Relaxed structures: Fd-3m Ge(110) on Pnma Ca2SiO4(100)

3 cells of Ge(110) on 2 of Ca2SiO4(100), with [1-1-2] along [010]; the film is strained by +3.5% and −2.7% in the plane and +0.2% along its normal. The learned potential PET-MAD placed the film on the substrate, for up to three pairs of terminations. DFT then relaxed up to 6 Å on each side of the interface, with the rest of the substrate held and the rest of the film rigid, and the same atoms of each slab alone.

The interface (Ca32Ge66H6O64Si16), relaxed in r2SCAN+rVV10:
184
Lattice="0 6.7451 0 -10.1446 0 0 0 0 57.6" pbc="T T F"
Ca -7.854 5.062 6.561
Ca -2.782 5.062 6.561
O -8.616 0.314 6.918
O -3.544 0.314 6.918
O -8.613 3.062 6.92
O -3.54 3.062 6.92
Si -8.037 1.687 7.617
Si -2.964 1.687 7.617
O -6.439 1.685 7.818
O -1.367 1.685 7.818
O -6.551 5.06 8.253
O -1.479 5.06 8.253
Ca -5.129 0.055 8.689
Ca -0.057 0.055 8.689
Ca -5.128 3.319 8.687
Ca -0.056 3.319 8.687
O -8.737 1.686 9.132
O -3.665 1.686 9.132
O -8.87 5.059 9.647
O -3.797 5.059 9.647
Si -7.254 5.059 9.775
Si -2.182 5.059 9.775
O -6.603 3.753 10.508
O -1.531 3.753 10.508
O -6.604 6.364 10.511
O -1.532 6.364 10.511
Ca -7.573 1.687 11.08
Ca -2.501 1.687 11.08
Ca -10.091 5.059 11.777
Ca -5.019 5.059 11.777
O -9.117 0.372 12.407
O -4.044 0.372 12.407
O -9.117 3 12.407
O -4.044 3 12.407
Si -9.779 1.686 13.146
Si -4.707 1.686 13.146
O -6.332 1.686 13.188
O -1.26 1.686 13.188
O -6.099 5.059 13.79
O -1.026 5.059 13.79
Ca -7.609 0 14.228
Ca -2.536 0 14.228
Ca -7.609 3.373 14.228
Ca -2.536 3.373 14.228
O -9.118 1.686 14.665
O -4.046 1.686 14.665
O -8.884 5.059 15.267
Si -5.438 5.059 15.309
O -3.812 5.059 15.267
Si -0.366 5.059 15.309
O -6.1 3.745 16.048
O -1.028 3.745 16.048
O -6.1 6.373 16.048
O -1.028 6.373 16.048
Ca -5.126 1.686 16.678
Ca -0.053 1.686 16.678
Ca -7.662 5.059 17.364
Ca -2.59 5.059 17.364
O -8.636 0.372 17.994
O -3.564 0.372 17.994
O -8.636 3 17.994
O -3.564 3 17.994
Si -7.974 1.686 18.733
Si -2.902 1.686 18.733
O -6.348 1.686 18.775
O -1.276 1.686 18.775
O -6.582 5.059 19.377
O -1.51 5.059 19.377
Ca -5.072 0 19.814
Ca 0 0 19.814
Ca -5.072 3.373 19.814
Ca 0 3.373 19.814
O -8.635 1.686 20.252
O -3.563 1.686 20.252
O -8.869 5.059 20.853
Si -7.243 5.059 20.896
O -3.796 5.059 20.853
Si -2.17 5.059 20.896
O -6.581 3.745 21.635
O -1.508 3.745 21.635
O -6.581 6.373 21.635
O -1.508 6.373 21.635
Ca -7.555 1.686 22.265
Ca -2.483 1.686 22.265
Ca -10.093 5.06 22.942
Ca -5.039 5.05 22.956
O -9.115 0.371 23.541
O -4.095 0.374 23.548
O -9.126 2.987 23.548
O -4.075 2.997 23.532
Si -9.788 1.671 24.273
Si -4.73 1.696 24.273
O -1.264 1.682 24.345
O -6.347 1.697 24.406
O -1.128 5.077 24.853
O -6.165 4.976 25.016
Ca -2.558 6.717 25.343
Ca -7.711 3.393 25.366
Ca -2.548 3.412 25.364
Ca -7.652 6.712 25.409
O -9.107 1.671 25.793
O -4.03 1.705 25.786
O -8.948 5.069 26.176
O -3.844 5.057 26.298
Si -0.411 5.08 26.364
Si -5.423 5.108 26.469
O -0.97 3.707 27.037
O -1.004 6.445 27.05
O -6.042 6.42 27.191
O -5.997 3.749 27.379
Ca -5.056 1.536 27.64
Ca -0.231 1.72 27.581
Ge -6.564 3.833 29.177
Ge -8.962 3.989 29.548
Ge -9.321 6.473 29.611
Ge -2.631 2.02 29.678
Ge -1.603 6.592 30.244
Ge -5.018 2.43 30.536
Ge -8.506 0.502 31.819
Ge -6.012 0.497 31.83
Ge -1.57 2.758 31.835
Ge -9.203 2.869 31.779
Ge -5.009 4.798 31.764
Ge -2.537 5.017 31.859
Ge -2.555 1.679 33.839
Ge -5.067 1.58 33.864
Ge -8.46 3.9 33.871
Ge -5.962 3.881 33.871
Ge -9.325 6.18 33.865
Ge -1.676 6.152 33.887
Ge -8.447 0.504 35.878
Ge -5.95 0.522 35.878
Ge -9.331 2.771 35.878
Ge -1.683 2.752 35.878
Ge -5.065 5 35.878
Ge -2.568 5.019 35.878
Ge -5.065 1.628 37.882
Ge -2.568 1.647 37.883
Ge -8.447 3.876 37.882
Ge -5.95 3.895 37.883
Ge -9.331 6.143 37.883
Ge -1.683 6.124 37.882
Ge -8.447 0.504 39.887
Ge -5.95 0.522 39.887
Ge -9.331 2.771 39.887
Ge -1.683 2.752 39.887
Ge -5.065 5 39.887
Ge -2.568 5.019 39.887
Ge -5.065 1.628 41.891
Ge -2.568 1.647 41.892
Ge -8.447 3.876 41.891
Ge -5.95 3.895 41.892
Ge -9.331 6.143 41.892
Ge -1.683 6.124 41.891
Ge -8.447 0.504 43.896
Ge -5.95 0.522 43.896
Ge -9.331 2.771 43.896
Ge -1.683 2.752 43.896
Ge -5.065 5 43.896
Ge -2.568 5.019 43.896
Ge -5.065 1.628 45.898
Ge -2.565 1.648 45.899
Ge -8.446 3.877 45.898
Ge -5.946 3.896 45.899
Ge -9.328 6.145 45.899
Ge -1.683 6.125 45.898
Ge -8.446 0.503 47.905
Ge -5.947 0.524 47.903
Ge -9.329 2.772 47.903
Ge -1.683 2.751 47.905
Ge -5.064 5 47.905
Ge -2.566 5.021 47.903
Ge -5.046 1.641 49.877
Ge -2.588 1.637 49.878
Ge -8.427 3.889 49.877
Ge -5.969 3.886 49.878
Ge -9.351 6.134 49.878
Ge -1.664 6.138 49.877
H -8.87 0.16 51.123
H -5.529 0.869 51.12
H -2.107 2.408 51.123
H -8.91 3.118 51.12
H -5.489 4.657 51.123
H -2.147 5.366 51.12

The strained slab of Fd-3m Ge(110) alone (Ge66H6), relaxed in r2SCAN+rVV10:
72
Lattice="0 6.7451 0 -10.1446 0 0 0 0 35.84" pbc="T T F"
Ge -2.622 1.951 7.143
Ge -6.003 4.199 7.143
Ge -9.384 6.447 7.143
Ge -5.009 2.093 7.91
Ge -8.391 4.341 7.91
Ge -1.627 6.59 7.91
Ge -8.514 0.464 9.41
Ge -1.751 2.712 9.411
Ge -5.133 4.961 9.411
Ge -6.023 0.518 9.462
Ge -9.405 2.767 9.462
Ge -2.641 5.015 9.462
Ge -5.134 1.633 11.486
Ge -2.632 1.662 11.458
Ge -8.516 3.881 11.485
Ge -6.013 3.91 11.458
Ge -1.752 6.13 11.486
Ge -9.395 6.158 11.458
Ge -8.528 0.506 13.483
Ge -6.031 0.525 13.483
Ge -9.413 2.773 13.483
Ge -1.765 2.754 13.483
Ge -5.146 5.003 13.483
Ge -2.649 5.021 13.483
Ge -5.146 1.63 15.488
Ge -2.649 1.649 15.488
Ge -8.528 3.878 15.488
Ge -6.031 3.897 15.488
Ge -9.413 6.146 15.488
Ge -1.765 6.127 15.488
Ge -8.528 0.506 17.492
Ge -6.031 0.525 17.492
Ge -9.413 2.773 17.492
Ge -1.765 2.754 17.492
Ge -5.146 5.003 17.492
Ge -2.649 5.021 17.492
Ge -5.146 1.63 19.497
Ge -2.649 1.649 19.497
Ge -8.528 3.878 19.497
Ge -6.031 3.897 19.497
Ge -9.413 6.146 19.497
Ge -1.765 6.127 19.497
Ge -8.528 0.506 21.501
Ge -6.031 0.525 21.501
Ge -9.413 2.773 21.501
Ge -1.765 2.754 21.501
Ge -5.146 5.003 21.501
Ge -2.649 5.021 21.501
Ge -5.146 1.631 23.503
Ge -2.646 1.65 23.504
Ge -8.527 3.879 23.503
Ge -6.027 3.899 23.504
Ge -9.409 6.147 23.504
Ge -1.764 6.127 23.503
Ge -8.527 0.505 25.51
Ge -6.029 0.526 25.508
Ge -9.41 2.775 25.508
Ge -1.764 2.753 25.51
Ge -5.146 5.002 25.51
Ge -2.647 5.023 25.508
Ge -5.127 1.643 27.482
Ge -2.669 1.64 27.484
Ge -8.508 3.892 27.482
Ge -6.05 3.888 27.484
Ge -9.432 6.136 27.484
Ge -1.745 6.14 27.482
H -8.952 0.162 28.728
H -5.61 0.871 28.725
H -2.189 2.411 28.728
H -8.992 3.12 28.725
H -5.57 4.659 28.728
H -2.228 5.368 28.725
